Relaxed structures: Fm-3m CaO(100) on P-3m1 La2O2S(0001)

6 cells of CaO(100) on 5 of La2O2S(0001), with [01-1] along [1-100]; the film is strained by +3.3% and −0.6% in the plane and −0.4% along its normal. The learned potential PET-MAD placed the film on the substrate, for up to three pairs of terminations. DFT then relaxed up to 6 Å on each side of the interface, with the rest of the substrate held and the rest of the film rigid, and the same atoms of each slab alone.

The interface (48 Ca, 30 La, 78 O and 15 S atoms), relaxed in r2SCAN+rVV10:
171
Lattice="0 7.0017 0 -10.106 -3.5008 0 0 0 51.2" pbc="T T F"
O -6.069 -1.17 6.685
O -8.09 2.33 6.685
O -4.048 2.33 6.685
O -0.005 2.33 6.685
O -2.026 5.831 6.685
La -8.091 -2.337 7.253
La -6.07 1.164 7.253
La -2.027 1.164 7.253
La -4.048 4.665 7.253
La -0.006 4.665 7.253
S -8.09 0.001 9.22
S -4.047 0.001 9.22
S -0.005 0.001 9.22
S -6.069 3.501 9.22
S -2.026 3.501 9.22
La -6.071 -1.17 11.178
La -8.092 2.331 11.178
La -4.049 2.331 11.178
La -0.007 2.331 11.178
La -2.028 5.832 11.178
O -8.085 -2.334 11.81
O -6.064 1.167 11.81
O -2.021 1.167 11.81
O -4.042 4.668 11.81
O 0 4.668 11.81
O -6.064 -1.167 13.59
O -8.085 2.334 13.59
O -4.042 2.334 13.59
O 0 2.334 13.59
O -2.021 5.835 13.59
La -8.085 -2.334 14.224
La -6.064 1.167 14.224
La -2.021 1.167 14.224
La -4.042 4.668 14.224
La 0 4.668 14.224
S -8.085 0 16.165
S -4.042 0 16.165
S 0 0 16.165
S -6.064 3.501 16.165
S -2.021 3.501 16.165
La -6.064 -1.167 18.107
La -8.085 2.334 18.107
La -4.042 2.334 18.107
La 0 2.334 18.107
La -2.021 5.835 18.107
O -8.085 -2.334 18.741
O -6.064 1.167 18.741
O -2.021 1.167 18.741
O -4.042 4.668 18.741
O 0 4.668 18.741
O -6.064 -1.167 20.521
O -8.085 2.334 20.521
O -4.042 2.334 20.521
O 0 2.334 20.521
O -2.021 5.835 20.521
La -8.081 -2.331 21.157
La -6.068 1.167 21.159
La -2.025 1.17 21.157
La -4.037 4.669 21.159
La 0 4.666 21.158
S -8.095 -0.008 23.09
S -4.043 0.003 23.09
S 0 0.012 23.115
S -6.063 3.503 23.09
S -2.012 3.493 23.09
La -5.983 -1.135 25.022
La -4.125 2.365 25.026
La -0.002 2.383 24.96
La -8.124 2.373 25.105
La -1.983 5.874 25.105
O -7.964 -2.344 25.614
O -6.184 1.118 25.591
O -2.141 1.157 25.614
O -3.923 4.62 25.591
O 0 4.582 25.6
O -8.383 2.596 27.811
O -1.72 6.096 27.812
O -5.186 -0.909 27.863
Ca -10.104 0.877 27.928
Ca -6.654 0.894 27.9
Ca -3.227 0.921 27.91
O -4.915 2.591 27.86
Ca -6.875 4.423 27.909
Ca -3.448 4.394 27.9
Ca -10.104 -2.596 27.99
O -8.498 -0.842 28.033
O -1.603 2.658 28.032
O -6.751 4.368 30.25
O -10.104 -2.654 30.258
Ca -5.064 -0.866 30.25
Ca -8.421 -0.839 30.291
O -10.104 0.923 30.312
O -6.716 0.904 30.279
O -3.351 0.867 30.25
Ca -8.409 2.615 30.277
Ca -5.038 2.635 30.25
Ca -1.681 2.662 30.291
O -3.386 4.404 30.278
Ca -1.693 6.115 30.278
Ca -10.104 -2.615 32.645
O -8.42 -0.865 32.645
O -5.051 -0.865 32.645
Ca -10.104 0.886 32.645
Ca -6.735 0.886 32.645
Ca -3.367 0.886 32.645
O -8.42 2.636 32.645
O -5.051 2.636 32.645
O -1.682 2.636 32.645
Ca -6.735 4.387 32.645
Ca -3.367 4.387 32.645
O -1.682 6.137 32.645
O -10.104 -2.615 35.031
Ca -8.42 -0.865 35.031
Ca -5.051 -0.865 35.031
O -10.104 0.886 35.031
O -6.735 0.886 35.031
O -3.367 0.886 35.031
Ca -8.42 2.636 35.031
Ca -5.051 2.636 35.031
Ca -1.682 2.636 35.031
O -6.735 4.387 35.031
O -3.367 4.387 35.031
Ca -1.682 6.137 35.031
Ca -10.104 -2.615 37.417
O -8.42 -0.865 37.417
O -5.051 -0.865 37.417
Ca -10.104 0.886 37.417
Ca -6.735 0.886 37.417
Ca -3.367 0.886 37.417
O -8.42 2.636 37.417
O -5.051 2.636 37.417
O -1.682 2.636 37.417
Ca -6.735 4.387 37.417
Ca -3.367 4.387 37.417
O -1.682 6.137 37.417
O -10.104 -2.615 39.803
Ca -8.42 -0.865 39.803
Ca -5.051 -0.865 39.803
O -10.104 0.886 39.803
O -6.735 0.886 39.803
O -3.367 0.886 39.803
Ca -8.42 2.636 39.803
Ca -5.051 2.636 39.803
Ca -1.682 2.636 39.803
O -6.735 4.387 39.803
O -3.367 4.387 39.803
Ca -1.682 6.137 39.803
Ca -10.102 -2.615 42.18
O -8.421 -0.865 42.172
O -5.053 -0.866 42.172
Ca -10.102 0.885 42.18
Ca -6.734 0.885 42.18
Ca -3.365 0.885 42.18
O -8.421 2.635 42.172
O -5.053 2.635 42.172
O -1.684 2.635 42.172
Ca -6.734 4.386 42.18
Ca -3.365 4.386 42.18
O -1.684 6.136 42.172
Ca -8.419 -0.867 44.525
Ca -5.05 -0.867 44.525
O -6.737 0.882 44.498
O -3.368 0.882 44.498
O 0.001 0.882 44.498
Ca -8.419 2.633 44.525
Ca -5.05 2.633 44.525
Ca -1.682 2.633 44.525
O -6.737 4.383 44.498
O -3.368 4.383 44.498
O 0.001 4.383 44.498
Ca -1.682 6.134 44.525

The strained slab of Fm-3m CaO(100) alone (48 Ca and 48 O atoms), relaxed in r2SCAN+rVV10:
96
Lattice="0 7.0017 0 -10.106 -3.5008 0 0 0 30.24" pbc="T T F"
Ca -10.102 -2.617 6.829
O -8.418 -0.866 6.848
O -5.05 -0.866 6.848
Ca -10.102 0.884 6.829
Ca -6.733 0.884 6.829
Ca -3.365 0.884 6.829
O -8.418 2.635 6.848
O -5.05 2.635 6.848
O -1.681 2.635 6.848
Ca -6.733 4.385 6.829
Ca -3.365 4.385 6.829
O -1.681 6.135 6.848
O -10.102 -2.616 9.16
Ca -8.418 -0.866 9.169
Ca -5.049 -0.866 9.169
O -10.102 0.885 9.16
O -6.734 0.885 9.16
O -3.365 0.885 9.16
Ca -8.418 2.635 9.169
Ca -5.049 2.635 9.169
Ca -1.681 2.635 9.169
O -6.734 4.386 9.16
O -3.365 4.386 9.16
Ca -1.681 6.136 9.169
Ca -10.102 -2.615 11.541
O -8.418 -0.865 11.541
O -5.049 -0.865 11.541
Ca -10.102 0.885 11.541
Ca -6.734 0.885 11.541
Ca -3.365 0.885 11.541
O -8.418 2.636 11.541
O -5.049 2.636 11.541
O -1.681 2.636 11.541
Ca -6.734 4.386 11.541
Ca -3.365 4.386 11.541
O -1.681 6.137 11.541
O -10.102 -2.615 13.928
Ca -8.418 -0.865 13.928
Ca -5.049 -0.865 13.928
O -10.102 0.885 13.928
O -6.734 0.885 13.928
O -3.365 0.885 13.928
Ca -8.418 2.636 13.928
Ca -5.049 2.636 13.928
Ca -1.681 2.636 13.928
O -6.734 4.386 13.928
O -3.365 4.386 13.928
Ca -1.681 6.137 13.928
Ca -10.102 -2.615 16.314
O -8.418 -0.865 16.314
O -5.049 -0.865 16.314
Ca -10.102 0.885 16.314
Ca -6.734 0.885 16.314
Ca -3.365 0.885 16.314
O -8.418 2.636 16.314
O -5.049 2.636 16.314
O -1.681 2.636 16.314
Ca -6.734 4.386 16.314
Ca -3.365 4.386 16.314
O -1.681 6.137 16.314
O -10.102 -2.615 18.7
Ca -8.418 -0.865 18.7
Ca -5.049 -0.865 18.7
O -10.102 0.885 18.7
O -6.734 0.885 18.7
O -3.365 0.885 18.7
Ca -8.418 2.636 18.7
Ca -5.049 2.636 18.7
Ca -1.681 2.636 18.7
O -6.734 4.386 18.7
O -3.365 4.386 18.7
Ca -1.681 6.137 18.7
Ca -10.101 -2.616 21.077
O -8.42 -0.866 21.069
O -5.051 -0.866 21.069
Ca -10.101 0.885 21.077
Ca -6.732 0.885 21.077
Ca -3.363 0.885 21.077
O -8.42 2.635 21.069
O -5.051 2.635 21.069
O -1.682 2.635 21.069
Ca -6.732 4.386 21.077
Ca -3.363 4.386 21.077
O -1.682 6.136 21.069
O -10.103 -2.619 23.395
Ca -8.417 -0.868 23.422
Ca -5.048 -0.868 23.422
O -10.103 0.882 23.395
O -6.735 0.882 23.395
O -3.366 0.882 23.395
Ca -8.417 2.633 23.422
Ca -5.048 2.633 23.422
Ca -1.68 2.633 23.422
O -6.735 4.383 23.395
O -3.366 4.383 23.395
Ca -1.68 6.134 23.422
